Relaxed surfaces of Ti3TlN (Cmcm)

Miller indices refer to the conventional cell with roughly a = 3.1 Å, b = 11.3 Å, c = 8.5 Å. A slab's termination, or an adsorbate's site, needn't be the most stable one. Unless it was free, the lattice is the bulk crystal's, which may come from another functional.

A (010) slab (6 N, 18 Ti and 6 Tl atoms), relaxed in r2SCAN:
30
Lattice="3.1261 0 0 0 8.4833 0 0 0 31.7531" pbc="T T F"
Tl 0 2.121 7.199
Ti 0 4.687 8.875
Ti 0 8.038 8.875
Ti 1.563 2.121 9.717
N 1.563 4.257 10.112
N 1.563 8.468 10.112
Ti 1.563 6.362 10.542
Ti 0 0.333 11.401
Ti 0 3.909 11.401
Tl 0 6.362 12.96
Tl 1.563 2.121 13.076
Ti 1.563 4.549 14.578
Ti 1.563 8.176 14.578
Ti 0 2.121 15.558
N 0 0 15.877
N 0 4.242 15.877
Ti 0 6.362 16.195
Ti 1.563 0.307 17.175
Ti 1.563 3.935 17.175
Tl 1.563 6.362 18.677
Tl 0 2.121 18.793
Ti 0 4.574 20.352
Ti 0 8.151 20.352
Ti 1.563 2.121 21.211
N 1.563 0.015 21.641
N 1.563 4.226 21.641
Ti 1.563 6.362 22.036
Ti 0 0.445 22.878
Ti 0 3.796 22.878
Tl 0 6.362 24.554

A (010) slab (6 N, 18 Ti and 6 Tl atoms), relaxed in r2SCAN:
30
Lattice="3.1261 0 0 0 8.4833 0 0 0 32.0121" pbc="T T F"
Tl 0 6.362 7.299
Ti 1.563 4.497 8.955
Ti 1.563 8.228 8.955
Ti 0 2.121 9.994
N 0 0.007 10.26
N 0 4.235 10.26
Ti 0 6.362 10.587
Ti 1.563 0.299 11.58
Ti 1.563 3.943 11.58
Tl 1.563 6.362 13.065
Tl 0 2.121 13.208
Ti 0 4.549 14.707
Ti 0 8.176 14.707
Ti 1.563 2.121 15.692
N 1.563 0 16.006
N 1.563 4.242 16.006
Ti 1.563 6.362 16.32
Ti 0 0.308 17.306
Ti 0 3.934 17.306
Tl 0 6.362 18.804
Tl 1.563 2.121 18.947
Ti 1.563 4.541 20.432
Ti 1.563 8.184 20.432
Ti 0 2.121 21.425
N 0 4.249 21.752
N 0 8.476 21.752
Ti 0 6.362 22.019
Ti 1.563 0.256 23.057
Ti 1.563 3.986 23.057
Tl 0 2.121 24.713

A (130) slab (10 N, 30 Ti and 10 Tl atoms), relaxed in r2SCAN:
50
Lattice="7.4022 0 0 0 8.4833 0 0 0 25.5028" pbc="T T F"
Tl 2.212 6.362 7.199
Ti 7.315 4.61 7.725
Ti 7.315 8.115 7.725
Ti 5.011 6.362 7.845
N 5.41 0.013 7.9
Tl 1.216 2.121 7.933
N 5.41 4.229 7.9
Ti 3.464 0.382 8.348
Ti 5.684 2.121 8.304
Ti 3.464 3.86 8.348
Tl 0.342 6.362 9.831
Ti 5.445 4.56 10.009
Ti 5.445 8.165 10.009
Ti 3.221 6.362 10.089
N 3.442 0.016 10.357
N 3.442 4.225 10.357
Ti 3.774 2.121 10.548
Ti 1.456 0.356 10.649
Ti 1.456 3.885 10.649
Tl 6.663 2.121 10.898
Tl 5.7 6.362 12.214
Ti 3.45 4.545 12.363
Ti 3.45 8.18 12.363
Ti 1.228 6.362 12.566
N 1.461 0 12.751
N 1.461 4.242 12.751
Ti 1.694 2.121 12.936
Ti 6.875 0.304 13.14
Ti 6.875 3.938 13.14
Tl 4.625 2.121 13.288
Tl 3.662 6.362 14.604
Ti 1.467 4.598 14.854
Ti 1.467 8.127 14.854
Ti 6.55 6.362 14.955
N 6.883 4.258 15.146
N 6.883 8.467 15.146
Ti 7.104 2.121 15.413
Ti 4.88 0.318 15.494
Ti 4.88 3.923 15.494
Tl 2.58 2.121 15.672
Ti 6.861 4.623 17.155
Ti 4.641 6.362 17.199
Ti 6.861 8.102 17.155
N 4.915 4.255 17.603
Tl 1.707 6.362 17.57
N 4.915 8.47 17.603
Ti 5.314 2.121 17.658
Ti 3.01 0.368 17.778
Ti 3.01 3.873 17.778
Tl 0.71 2.121 18.303

A (011) slab (8 N, 24 Ti and 8 Tl atoms), relaxed in r2SCAN:
40
Lattice="3.1261 0 0 0 14.2543 0 0 0 27.9458" pbc="T T F"
Ti 0 13.134 7.535
Ti 1.563 10.934 7.868
Tl 1.563 0.999 8.598
Ti 0 3.357 8.632
Tl 1.563 8.219 8.727
N 1.563 4.636 8.905
N 0 11.714 8.959
Ti 0 5.867 9.402
Ti 1.563 12.634 9.934
Ti 0 10.192 10.377
Ti 1.563 3.657 10.855
Ti 0 1.202 11.164
Ti 1.563 7.976 11.675
N 1.563 2.043 12.218
Tl 0 5.623 12.272
N 0 9.19 12.262
Tl 0 12.83 12.345
Ti 1.563 10.411 12.784
Ti 0 2.913 13.261
Ti 1.563 0.574 13.791
Ti 0 8.186 14.155
Ti 1.563 5.846 14.685
Ti 0 12.603 15.162
Tl 1.563 10.183 15.601
Tl 1.563 3.137 15.673
N 0 6.717 15.728
N 1.563 13.824 15.684
Ti 0 0.783 16.271
Ti 1.563 7.557 16.782
Ti 0 5.103 17.091
Ti 1.563 12.822 17.569
Ti 0 10.38 18.012
Ti 1.563 2.892 18.544
N 0 4.123 19.041
N 1.563 11.3 18.987
Tl 0 0.541 19.219
Ti 1.563 5.403 19.314
Tl 0 7.76 19.348
Ti 0 12.08 20.078
Ti 1.563 9.88 20.411

A (001) slab (4 N, 12 Ti and 4 Tl atoms), relaxed in r2SCAN with the first 7 atoms held:
20
Lattice="3.1261 0 0 1.5631 5.7275 0 0 0 29.8543" pbc="T T F"
N 0 0 11.9
Ti 1.563 1.3 12.209
Tl 3.126 2.929 14.021
Ti 1.563 5.401 14.021
Ti 1.563 1.3 15.833
N 0 0 16.142
Ti 3.126 4.428 16.45
Ti 1.563 1.3 7.463
N 1.563 5.722 7.553
Ti 3.126 4.426 7.938
Ti 3.126 0.278 9.756
Tl 1.563 2.81 9.789
Ti 3.126 4.429 11.611
Ti 3.126 0.315 18.259
Tl 1.563 2.799 18.277
Ti 3.126 4.437 20.122
N 3.126 0.042 20.34
Ti 1.563 1.343 20.715
Ti 1.563 5.374 22.34
Tl 3.126 2.882 22.778

A (041) slab (8 N, 24 Ti and 8 Tl atoms), relaxed in r2SCAN with the first 18 atoms held:
40
Lattice="3.1261 0 0 1.5631 17.9072 0 0 0 26.6593" pbc="T T F"
Ti 1.563 12.41 11.169
N 3.126 7.683 11.393
Ti 1.563 2.956 11.617
Ti 3.126 5.569 11.762
Tl 3.126 14.648 12.133
Ti 1.563 7.806 12.723
N 3.126 3.664 12.75
Ti 3.126 17.429 12.777
Tl 1.563 10.587 13.367
Ti 3.126 1.759 13.738
Ti 1.563 4.372 13.883
N 1.563 17.552 14.107
Ti 3.126 12.825 14.331
Ti 1.563 15.438 14.475
Tl 3.126 6.61 14.846
Ti 3.126 17.676 15.437
Ti 3.126 9.391 15.49
N 1.563 13.533 15.463
Ti 1.563 15.353 7.421
Ti 3.126 17.446 8.278
N 3.126 15.502 8.737
Ti 1.563 10.813 9.047
Ti 3.126 13.479 9.08
Tl 1.563 4.9 9.21
Ti 1.563 15.785 10.036
Ti 1.563 7.711 10.074
N 3.126 11.625 10.062
Tl 3.126 0.784 10.439
Ti 3.126 9.8 11.114
Tl 1.563 2.601 16.224
Ti 1.563 11.655 16.472
Ti 3.126 14.242 16.598
N 1.563 9.557 16.819
Ti 1.563 7.483 17.057
Ti 3.126 4.911 17.242
Tl 1.563 16.481 17.632
Ti 3.126 9.628 18.14
N 1.563 5.716 18.307
Tl 3.126 12.411 19.039
Ti 3.126 6.782 19.079
